Relaxed surfaces of CoCuBe2 (P4/mmm)

Miller indices refer to the conventional cell with roughly a = 3.7 Å, c = 2.6 Å. A slab's termination, or an adsorbate's site, needn't be the most stable one. Unless it was free, the lattice is the bulk crystal's, which may come from another functional.

A (100) slab (12 Be, 6 Co and 6 Cu atoms), relaxed in r2SCAN with the first 8 atoms held:
24
Lattice="4.5528 0 0 -1.4401 4.3191 0 0 0 23.3739" pbc="T T F"
Be 0.778 1.08 10.764
Cu 3.055 1.08 10.764
Cu 0.058 3.239 10.764
Be 2.335 3.239 10.764
Co 0 0 12.61
Be 2.276 0 12.61
Be -0.72 2.16 12.61
Co 1.556 2.16 12.61
Cu 3.055 1.08 7.065
Cu 0.058 3.239 7.065
Be 0.778 1.08 7.191
Be 2.335 3.239 7.191
Co 0 0 8.948
Be 2.276 0 8.891
Be -0.72 2.16 8.891
Co 1.556 2.16 8.948
Cu 3.055 1.08 14.441
Cu 0.058 3.239 14.441
Be 0.778 1.08 14.463
Be 2.335 3.239 14.463
Co 0 0 16.259
Be 2.276 0 16.301
Be -0.72 2.16 16.301
Co 1.556 2.16 16.259

A (111) slab (12 Be, 6 Co and 6 Cu atoms), relaxed in r2SCAN:
24
Lattice="4.5528 0 0 -1.5564 4.2786 0 0 0 23.4614" pbc="T T F"
Cu 3.09 1.025 7.003
Be 0.815 1.119 7.135
Be 2.224 3.13 7.135
Co -0.038 3.215 7.123
Be -0.733 2.088 8.908
Be 0.783 4.253 8.908
Co 1.554 2.1 8.957
Cu -1.504 4.242 8.953
Be 0.829 1.011 10.817
Co 3.11 1.01 10.785
Cu 0.05 3.154 10.784
Be 2.33 3.154 10.817
Be -0.657 2.052 12.644
Be 0.844 4.195 12.644
Cu 1.623 2.052 12.677
Co -1.438 4.195 12.676
Cu 3.177 0.964 14.509
Co 0.118 3.106 14.505
Be 0.889 0.953 14.553
Be 2.405 3.117 14.553
Co 1.711 1.99 16.337
Be -0.55 2.076 16.328
Be 0.857 4.086 16.328
Cu -1.417 4.181 16.457

A (001) slab (16 Be, 8 Co and 8 Cu atoms), relaxed in r2SCAN with the first 16 atoms held:
32
Lattice="5.2235 0 0 0 5.2235 0 0 0 23.4567" pbc="T T F"
Co 0 0 9.732
Cu 2.612 0 9.732
Cu 0 2.612 9.732
Co 2.612 2.612 9.732
Be 1.306 1.306 11.063
Be 3.918 1.306 11.063
Be 1.306 3.918 11.063
Be 3.918 3.918 11.063
Co 0 0 12.394
Cu 2.612 0 12.394
Cu 0 2.612 12.394
Co 2.612 2.612 12.394
Be 1.306 1.306 13.725
Be 3.918 1.306 13.725
Be 1.306 3.918 13.725
Be 3.918 3.918 13.725
Cu 2.612 0 6.929
Cu 0 2.612 6.929
Co 0 0 6.982
Co 2.612 2.612 6.982
Be 1.306 1.306 8.35
Be 3.918 1.306 8.35
Be 1.306 3.918 8.35
Be 3.918 3.918 8.35
Co 0 0 15.11
Cu 2.612 0 15.052
Cu 0 2.612 15.052
Co 2.612 2.612 15.11
Be 1.306 1.306 16.21
Be 3.918 1.306 16.21
Be 1.306 3.918 16.21
Be 3.918 3.918 16.21

A (110) slab (16 Be, 8 Co and 8 Cu atoms, net moment 0.4 μB), relaxed in r2SCAN with the first 16 atoms held:
32
Lattice="5.2235 0 0 0 5.3239 0 0 0 23.2811" pbc="T T F"
Cu 0 0 9.682
Co 2.612 0 9.682
Cu 0 2.662 9.682
Co 2.612 2.662 9.682
Be 1.306 1.331 10.988
Be 3.918 1.331 10.988
Be 1.306 3.993 10.988
Be 3.918 3.993 10.988
Co 0 0 12.293
Cu 2.612 0 12.293
Co 0 2.662 12.293
Cu 2.612 2.662 12.293
Be 1.306 1.331 13.599
Be 3.918 1.331 13.599
Be 1.306 3.993 13.599
Be 3.918 3.993 13.599
Co 0 0 6.992
Cu 2.612 0 6.951
Cu 2.612 2.662 6.955
Co 0 2.662 7.063
Be 1.382 1.336 8.34
Be 3.842 1.336 8.34
Be 1.382 3.988 8.34
Be 3.842 3.988 8.34
Co 2.612 0 14.882
Co 2.612 2.662 14.878
Cu 0 0 14.996
Cu 0 2.662 14.994
Be 1.434 1.332 16.041
Be 3.79 1.332 16.041
Be 1.434 3.992 16.041
Be 3.79 3.992 16.041

A (221) slab (36 Be, 18 Co and 18 Cu atoms), relaxed in r2SCAN:
72
Lattice="5.2235 0 0 0 11.86 0 0 0 24.6916" pbc="T T F"
Be 1.15 10.142 7.292
Be 4.073 10.142 7.292
Cu 2.612 11.804 7.617
Cu 0 5.818 7.656
Co 0 0.013 7.786
Co 2.612 5.847 7.781
Be 1.401 1.758 8.283
Be 3.823 1.758 8.283
Be 1.187 7.663 8.251
Be 4.036 7.663 8.251
Cu 0 3.52 8.641
Co 2.612 3.565 8.802
Cu 2.612 9.366 8.794
Co 0 9.423 8.907
Be 1.24 5.282 9.448
Be 3.984 5.282 9.448
Be 1.352 11.216 9.426
Be 3.871 11.216 9.426
Co 2.612 1.14 10.015
Cu 0 1.155 9.992
Co 0 7.082 10.046
Cu 2.612 7.08 10.002
Be 1.281 2.961 10.485
Be 3.942 2.961 10.485
Be 1.326 8.827 10.648
Be 3.897 8.827 10.648
Co 0 4.696 11.194
Cu 2.612 4.693 11.165
Cu 0 10.615 11.171
Co 2.612 10.608 11.177
Be 1.305 0.524 11.76
Be 3.919 0.524 11.76
Be 1.311 6.466 11.764
Be 3.913 6.466 11.764
Co 0 2.312 12.287
Cu 2.612 2.324 12.275
Cu 0 8.207 12.416
Co 2.612 8.219 12.404
Be 1.301 4.065 12.927
Be 3.922 4.065 12.927
Be 1.307 10.007 12.931
Be 3.917 10.007 12.931
Cu 0 5.838 13.527
Co 2.612 5.835 13.497
Co 0 11.783 13.514
Cu 2.612 11.776 13.52
Be 1.285 1.704 14.043
Be 3.938 1.704 14.043
Be 1.33 7.57 14.206
Be 3.893 7.57 14.206
Co 2.612 3.449 14.646
Cu 0 3.451 14.689
Co 0 9.391 14.676
Cu 2.612 9.376 14.7
Be 1.372 5.249 15.244
Be 3.852 5.249 15.244
Be 1.26 11.175 15.265
Be 3.964 11.175 15.265
Co 2.612 1.108 15.784
Cu 0 1.165 15.897
Co 0 6.966 15.889
Cu 2.612 7.011 16.05
Be 1.424 2.868 16.44
Be 3.799 2.868 16.44
Be 1.211 8.773 16.408
Be 4.013 8.773 16.408
Co 0 4.684 16.911
Co 2.612 10.518 16.906
Cu 2.612 4.713 17.035
Cu 0 10.587 17.074
Be 1.462 0.389 17.399
Be 3.762 0.389 17.399

A (310) slab (36 Be, 18 Co and 18 Cu atoms), relaxed in r2SCAN with the first 28 atoms held:
72
Lattice="5.3239 0 0 0 11.6801 0 0 0 24.6521" pbc="T T F"
Be 1.331 0.584 10.574
Be 3.993 0.584 10.574
Be 1.331 6.424 10.574
Be 3.993 6.424 10.574
Co 0 4.672 11.158
Co 2.662 4.672 11.158
Cu 0 10.512 11.158
Cu 2.662 10.512 11.158
Be 1.331 2.92 11.742
Be 3.993 2.92 11.742
Be 1.331 8.76 11.742
Be 3.993 8.76 11.742
Co 0 1.168 12.326
Co 2.662 1.168 12.326
Cu 0 7.008 12.326
Cu 2.662 7.008 12.326
Be 1.331 5.256 12.91
Be 3.993 5.256 12.91
Be 1.331 11.096 12.91
Be 3.993 11.096 12.91
Cu 0 3.504 13.494
Cu 2.662 3.504 13.494
Co 0 9.344 13.494
Co 2.662 9.344 13.494
Be 1.331 1.752 14.078
Be 3.993 1.752 14.078
Be 1.331 7.592 14.078
Be 3.993 7.592 14.078
Be 1.331 11.157 7.309
Be 3.993 11.157 7.309
Cu 0 9.386 7.639
Cu 2.662 9.386 7.639
Co 0 3.58 7.742
Co 2.662 3.58 7.742
Be 1.331 1.738 8.187
Be 3.993 1.738 8.187
Be 1.331 7.684 8.369
Be 3.993 7.684 8.369
Cu 0 5.862 8.76
Cu 2.662 5.862 8.76
Co 0 0.061 8.852
Co 2.662 0.061 8.852
Be 1.331 9.931 9.383
Be 3.993 9.931 9.383
Be 1.331 4.139 9.457
Be 3.993 4.139 9.457
Cu 0 2.339 9.999
Cu 2.662 2.339 9.999
Co 0 8.188 10.02
Co 2.662 8.188 10.02
Co 0 5.833 14.633
Co 2.662 5.833 14.633
Cu 0 11.674 14.648
Cu 2.662 11.674 14.648
Be 1.331 4.088 15.233
Be 3.993 4.088 15.233
Be 1.331 9.869 15.211
Be 3.993 9.869 15.211
Co 0 2.318 15.83
Co 2.662 2.318 15.83
Cu 0 8.093 15.915
Cu 2.662 8.093 15.915
Be 1.331 6.275 16.335
Be 3.993 6.275 16.335
Be 1.331 0.625 16.43
Be 3.993 0.625 16.43
Co 0 10.563 16.86
Co 2.662 10.563 16.86
Cu 0 4.502 16.965
Cu 2.662 4.502 16.965
Be 1.331 9.035 17.459
Be 3.993 9.035 17.459

A (112) slab (36 Be, 18 Co and 18 Cu atoms), relaxed in r2SCAN:
72
Lattice="5.2235 0 0 0 11.7253 0 0 0 24.8127" pbc="T T F"
Be 1.286 1.825 7.296
Be 3.938 1.825 7.296
Cu 0 9.307 7.631
Co 2.612 3.473 7.748
Cu 0 3.588 7.661
Co 2.612 9.33 7.754
Be 1.403 5.264 8.307
Be 3.82 5.264 8.307
Be 1.285 11.104 8.289
Be 3.939 11.104 8.289
Cu 2.612 7.093 8.718
Co 0 7.057 8.751
Co 0 1.126 8.861
Cu 2.612 1.122 8.889
Be 1.291 2.943 9.447
Be 3.933 2.943 9.447
Be 1.266 8.831 9.446
Be 3.958 8.831 9.446
Cu 0 4.739 10.012
Co 2.612 4.715 10.06
Cu 0 10.603 10.101
Co 2.612 10.606 10.06
Be 1.308 6.532 10.52
Be 3.915 6.532 10.52
Be 1.311 0.628 10.698
Be 3.912 0.628 10.698
Co 0 2.408 11.21
Cu 2.612 2.407 11.232
Co 0 8.281 11.222
Cu 2.612 8.278 11.189
Be 1.287 4.177 11.816
Be 3.936 4.177 11.816
Be 1.324 10.039 11.836
Be 3.899 10.039 11.836
Cu 0 5.972 12.338
Co 2.612 5.971 12.335
Cu 0 0.071 12.475
Co 2.612 0.072 12.478
Be 1.287 1.866 12.996
Be 3.936 1.866 12.996
Be 1.324 7.73 12.977
Be 3.899 7.73 12.977
Co 0 3.635 13.603
Cu 2.612 3.636 13.581
Co 0 9.488 13.591
Cu 2.612 9.491 13.624
Be 1.311 5.415 14.115
Be 3.912 5.415 14.115
Be 1.308 11.236 14.292
Be 3.915 11.236 14.292
Cu 0 7.166 14.712
Cu 0 1.304 14.801
Co 2.612 1.328 14.753
Co 2.612 7.162 14.752
Be 1.291 3.1 15.365
Be 3.933 3.1 15.365
Be 1.266 8.938 15.367
Be 3.958 8.938 15.367
Cu 2.612 4.921 15.924
Co 0 4.917 15.951
Co 0 10.712 16.062
Cu 2.612 10.676 16.095
Be 1.403 0.779 16.505
Be 3.82 0.779 16.505
Be 1.284 6.665 16.523
Be 3.939 6.665 16.523
Co 2.612 2.57 17.064
Co 2.612 8.438 17.059
Cu 0 2.455 17.151
Cu 0 8.461 17.182
Be 1.286 4.218 17.516
Be 3.938 4.218 17.516

A (100) slab (48 Be, 24 Co and 24 Cu atoms), relaxed in r2SCAN:
96
Lattice="4.5528 0 0 1.2076 17.2763 0 0 0 25.2207" pbc="T T F"
Cu 1.224 14.027 7.081
Cu 4.31 16.177 7.076
Cu 1.617 1.008 7.17
Cu 2.705 11.92 7.193
Be 3.511 14.05 7.223
Be 2.024 16.153 7.217
Be 3.851 1.023 7.33
Be 5.024 11.908 7.352
Be 0.652 2.215 8.829
Co 2.979 2.159 8.94
Co 1.494 4.327 8.93
Be 3.768 4.273 8.87
Be 2.143 6.494 8.937
Co 4.422 6.484 8.919
Co 2.821 8.646 8.935
Be 5.1 8.687 8.893
Be 3.67 10.747 8.871
Be 5.047 15.107 8.903
Be 3.564 17.231 8.941
Co 1.341 10.796 8.974
Be 1.971 12.989 8.954
Co 4.263 12.958 9.011
Co 2.768 15.108 8.987
Co 1.273 17.265 8.994
Cu 1.486 1.104 10.742
Cu 4.497 3.233 10.75
Be 0.675 5.402 10.727
Be 3.623 7.57 10.733
Be 3.753 1.091 10.76
Be 2.216 3.258 10.768
Cu 2.953 5.394 10.752
Cu 1.349 7.573 10.77
Be 2.112 9.695 10.796
Cu 4.38 9.723 10.784
Cu 2.831 11.856 10.775
Be 5.113 11.864 10.792
Cu 1.242 14.043 10.79
Be 3.517 14.032 10.825
Be 2.028 16.19 10.814
Cu 4.3 16.176 10.775
Be 2.27 0.005 12.572
Co 4.548 0.005 12.589
Be 0.716 2.166 12.603
Co 2.99 2.165 12.596
Co 1.434 4.322 12.593
Be 3.715 4.321 12.589
Be 2.156 6.478 12.587
Co 4.431 6.482 12.592
Be 0.608 8.639 12.634
Co 2.886 8.635 12.628
Co 1.33 10.795 12.628
Be 3.602 10.795 12.632
Be 2.048 12.95 12.618
Co 4.327 12.952 12.624
Co 2.769 15.112 12.632
Be 5.047 15.112 12.648
Cu 1.522 1.074 14.431
Be 3.8 1.085 14.396
Be 2.204 3.253 14.428
Cu 4.486 3.261 14.446
Be 0.652 5.422 14.425
Cu 2.937 5.394 14.437
Be 1.944 16.203 14.407
Cu 4.224 16.217 14.446
Cu 1.415 7.543 14.451
Be 3.694 7.547 14.488
Be 2.089 9.715 14.494
Cu 4.364 9.722 14.469
Cu 2.82 11.883 14.471
Be 5.101 11.858 14.453
Cu 1.278 14.013 14.479
Be 3.563 14.025 14.461
Co 4.549 0.009 16.233
Co 3.054 2.159 16.21
Co 1.423 4.32 16.247
Co 2.699 15.128 16.227
Be 2.27 0.01 16.318
Be 0.792 2.128 16.266
Be 2.217 6.43 16.328
Co 4.495 6.47 16.286
Be 0.62 8.623 16.284
Co 2.895 8.632 16.302
Co 1.27 10.79 16.29
Co 4.338 12.958 16.281
Be 4.96 15.162 16.28
Be 3.647 4.369 16.35
Be 3.549 10.843 16.351
Be 2.112 12.902 16.391
Be 2.293 3.209 17.869
Be 3.465 14.094 17.891
Be 3.806 1.067 17.997
Cu 4.612 3.197 18.028
Be 1.947 16.24 18.004
Cu 1.54 1.09 18.14
Cu 1.147 14.109 18.051
Cu 4.214 16.216 18.144
